Relaxed surfaces of Ca4Sb3 (I-43d)

Miller indices refer to the conventional cell with roughly a = 9.4 Å. A slab's termination, or an adsorbate's site, needn't be the most stable one. Unless it was free, the lattice is the bulk crystal's, which may come from another functional.

A (100) slab (24 Ca and 18 Sb atoms), relaxed in r2SCAN with the first 16 atoms held:
42
Lattice="9.4733 0 0 0 9.4733 0 0 0 29.2299" pbc="T T F"
Sb 1.184 0 12.247
Sb 8.289 4.737 12.247
Ca 1.669 6.405 12.946
Ca 7.805 7.805 12.946
Sb 4.737 7.105 13.431
Ca 4.037 0.7 13.915
Ca 5.436 4.037 13.915
Sb 7.105 1.184 14.615
Sb 2.368 3.552 14.615
Ca 0.7 0.7 15.315
Ca 8.774 4.037 15.315
Sb 0 7.105 15.799
Ca 3.068 6.405 16.284
Ca 6.405 7.805 16.284
Sb 3.552 0 16.983
Sb 5.921 4.737 16.983
Ca 2.202 3.88 7.636
Ca 6.481 1.145 8.199
Sb 3.475 1.337 8.53
Sb 9.08 2.606 8.492
Ca 0.707 9.142 9.225
Ca 8.936 5.531 9.439
Sb 2.46 6.162 9.623
Sb 7.16 8.053 9.678
Ca 5.435 5.457 10.624
Ca 4.106 8.658 10.672
Sb 4.859 2.299 10.907
Ca 1.799 3.018 11.358
Ca 7.901 1.706 11.512
Ca 6.309 1.706 17.718
Ca 2.938 3.018 17.872
Sb 9.351 2.299 18.323
Ca 8.774 5.457 18.606
Ca 0.631 8.658 18.558
Sb 2.277 6.162 19.607
Sb 7.05 8.053 19.552
Ca 5.274 5.531 19.791
Ca 4.03 9.142 20.005
Sb 1.262 1.337 20.7
Sb 5.13 2.606 20.738
Ca 7.729 1.145 21.031
Ca 2.535 3.88 21.594

A (100) slab (24 Ca and 18 Sb atoms), relaxed in r2SCAN with the first 17 atoms held:
42
Lattice="9.4733 0 0 0 9.4733 0 0 0 28.7454" pbc="T T F"
Ca 1.669 6.405 11.762
Ca 7.805 7.805 11.762
Sb 4.737 7.105 12.247
Ca 4.037 0.7 12.731
Ca 5.436 4.037 12.731
Sb 7.105 1.184 13.431
Sb 2.368 3.552 13.431
Ca 0.7 0.7 14.13
Ca 8.774 4.037 14.13
Sb 0 7.105 14.615
Ca 3.068 6.405 15.1
Ca 6.405 7.805 15.1
Sb 3.552 0 15.799
Sb 5.921 4.737 15.799
Ca 6.405 1.669 16.499
Ca 3.068 3.068 16.499
Sb 0 2.368 16.983
Sb 0 2.368 7.521
Ca 8.954 5.303 8.081
Ca 0.519 8.907 8.081
Sb 2.345 6.344 8.611
Sb 7.129 7.866 8.611
Ca 5.267 5.399 9.447
Ca 4.206 8.811 9.447
Sb 4.737 2.368 9.963
Ca 7.724 1.646 10.156
Ca 1.749 3.091 10.156
Sb 1.215 0.003 11.06
Sb 8.258 4.734 11.06
Ca 8.882 5.413 17.522
Ca 0.591 8.797 17.522
Sb 2.532 5.962 18.231
Sb 6.942 8.248 18.231
Ca 5.556 5.263 18.842
Ca 3.917 8.947 18.842
Sb 4.737 2.368 19.334
Ca 7.791 1.806 19.776
Ca 1.682 2.931 19.776
Sb 8.544 4.743 20.738
Sb 0.93 9.466 20.738
Ca 1.597 6.528 20.997
Ca 7.877 7.682 20.997

A (310) slab (32 Ca and 24 Sb atoms), relaxed in r2SCAN with the first 24 atoms held:
56
Lattice="9.4733 0 0 -4.7366 14.9786 0 0 0 26.1859" pbc="T T F"
Ca 4.037 7.047 10.744
Ca 1.669 14.536 10.744
Sb 1.184 5.243 10.88
Ca 4.037 3.438 11.016
Ca -3.068 10.927 11.016
Ca 0.7 8.374 11.187
Sb 7.105 2.621 11.255
Sb 4.737 13.855 11.255
Ca -1.669 14.094 12.072
Sb 3.552 9.736 12.378
Ca -1.669 5.379 12.685
Sb 2.368 1.872 13.501
Sb 4.737 5.617 13.501
Ca 0.7 11.098 13.569
Ca 8.774 1.055 13.74
Ca 6.405 8.545 13.74
Sb 1.184 14.23 13.876
Ca 1.669 4.936 14.012
Ca 4.037 12.425 14.012
Ca 5.436 2.383 14.182
Sb 0 7.864 14.25
Sb -2.368 11.608 14.25
Ca 3.068 8.102 15.067
Sb -1.184 3.745 15.374
Sb 0.263 2.56 7.425
Ca 5.098 8.294 7.618
Sb -3.504 11.306 7.717
Sb 1.789 13.925 7.664
Ca 2.222 5.049 7.926
Ca 6.284 2.065 8.039
Ca -1.154 13.403 8.018
Ca 4.786 14.348 8.078
Sb 5.229 5.112 8.208
Sb 2.061 8.29 8.239
Ca -0.77 9.681 8.204
Sb 2.789 1.5 8.465
Ca -1.35 5.04 9.153
Ca 2.976 11.22 9.352
Sb -2.352 7.846 10.301
Sb -0.042 11.744 10.487
Ca 0.62 2.11 10.689
Ca -1.458 14.247 15.854
Ca -0.861 9.864 16.458
Ca 1.906 2.557 16.648
Ca 5.139 5.082 16.586
Ca -0.711 6.35 16.787
Sb 2.291 10.786 16.818
Sb -4.51 14.706 16.848
Ca 1.937 13.992 16.86
Sb 5.999 8.235 17.155
Ca 5.503 11.523 17.168
Sb 4.876 1.787 17.317
Sb 2.205 5.697 17.377
Ca 7.818 2.106 17.803
Sb 0.073 12.073 18.307
Ca 3.281 8.26 18.555

A (611) slab (56 Ca and 42 Sb atoms), relaxed in r2SCAN with the first 38 atoms held:
98
Lattice="13.3973 0 0 0 20.6466 0 0 0 25.5155" pbc="T T F"
Sb 10.885 4.618 10.706
Sb 2.512 14.942 10.706
Ca 2.36 8.854 10.985
Ca 11.037 19.177 10.985
Sb 1.675 3.532 11.666
Sb 11.723 13.855 11.666
Ca 12.408 1.79 11.754
Ca 0 6.236 11.806
Ca 0.989 12.114 11.754
Ca 0 16.559 11.806
Sb 12.56 9.508 11.858
Sb 0.837 19.832 11.858
Ca 10.048 7.57 12.12
Ca 3.349 17.893 12.12
Sb 9.211 0.815 12.243
Sb 4.187 11.138 12.243
Ca 4.339 5.05 12.522
Ca 9.059 15.374 12.522
Sb 8.373 10.052 13.203
Sb 5.024 20.375 13.203
Ca 6.699 2.433 13.343
Ca 5.709 8.31 13.291
Ca 6.699 12.756 13.343
Ca 7.688 18.634 13.291
Sb 7.536 5.705 13.395
Sb 5.861 16.028 13.395
Ca 10.048 3.766 13.657
Ca 3.349 14.09 13.657
Sb 2.512 7.335 13.779
Sb 10.885 17.658 13.779
Ca 2.36 1.247 14.059
Ca 11.037 11.57 14.059
Sb 11.723 6.248 14.74
Sb 1.675 16.572 14.74
Ca 0.989 4.507 14.827
Ca 12.408 14.83 14.827
Ca 0 8.952 14.879
Ca 0 19.276 14.879
Ca 2.976 8.464 7.581
Ca 10.421 18.787 7.581
Sb 4.519 1.198 7.893
Sb 8.878 11.521 7.893
Ca 11.027 6.312 8.213
Ca 2.37 16.636 8.213
Sb 0.716 6.492 8.261
Sb 12.681 16.816 8.261
Sb 11.689 0.82 8.392
Sb 1.708 11.143 8.392
Ca 12.625 9.411 8.825
Ca 0.772 19.734 8.825
Ca 13.281 3.493 8.918
Sb 9.349 8.741 8.904
Ca 0.116 13.816 8.918
Sb 4.049 19.064 8.904
Ca 3.379 4.703 9.133
Ca 10.019 15.027 9.133
Ca 9.257 2.257 9.614
Ca 4.14 12.58 9.614
Sb 4.888 7.344 9.794
Sb 8.509 17.667 9.794
Sb 5.972 2.801 9.895
Sb 7.425 13.125 9.895
Ca 7.461 5.718 10.269
Ca 5.937 16.041 10.269
Ca 6.712 9.957 10.386
Ca 6.685 20.281 10.386
Ca 3.289 0.971 10.838
Ca 10.109 11.294 10.838
Sb 12.748 1.787 14.994
Sb 0.649 12.111 14.994
Ca 9.776 0.013 15.411
Ca 3.621 10.336 15.411
Sb 4.008 3.515 15.481
Ca 8.941 7.769 15.466
Sb 9.389 13.838 15.481
Ca 4.456 18.092 15.466
Ca 6.521 5.061 16.236
Ca 6.876 15.384 16.236
Sb 8.409 2.666 16.257
Sb 4.988 12.989 16.257
Ca 5.775 0.743 16.453
Sb 5.918 8.215 16.548
Ca 7.622 11.067 16.453
Sb 7.479 18.539 16.548
Ca 3.192 6.556 16.742
Ca 10.206 16.879 16.742
Sb 10.531 9.857 16.958
Sb 2.866 20.18 16.958
Ca 11.352 3.607 17.11
Ca 2.045 13.931 17.11
Sb 12.23 0.29 17.421
Sb 1.168 10.613 17.421
Ca 1.601 2.204 17.559
Ca 11.796 12.528 17.559
Ca 12.429 7.636 17.8
Ca 0.968 17.959 17.8
Sb 0.64 5.095 18.055
Sb 12.757 15.419 18.055

A (110) slab (16 Ca and 12 Sb atoms), relaxed in r2SCAN:
28
Lattice="8.2041 0 0 -2.7347 7.7349 0 0 0 28.4173" pbc="T T F"
Ca 5.133 3.362 7.907
Ca 0.231 0.843 8.426
Sb 2.205 3.05 8.858
Sb -1.857 5.805 9.097
Ca 0.932 7.328 9.983
Sb 6.053 1.533 10.063
Ca -0.185 3.914 10.861
Ca 4.138 4.103 11.116
Sb 2.062 1.725 11.504
Ca 5.132 7.303 11.858
Sb 2.067 5.967 12.557
Ca 5.177 1.493 13.291
Sb 6.3 4.497 13.449
Ca 1.039 3.205 14.121
Ca -0.328 7.072 14.296
Sb 7.667 0.63 14.968
Ca 3.81 5.36 15.127
Sb 3.434 2.099 15.861
Ca 6.5 3.435 16.559
Sb 0.694 5.593 16.913
Ca 5.506 0.236 17.302
Ca 1.182 0.047 17.556
Ca 2.3 3.461 18.434
Sb 4.686 5.401 18.354
Sb -0.489 1.938 19.32
Sb 0.837 6.917 19.559
Ca -1.136 4.711 19.992
Ca 3.765 7.229 20.51
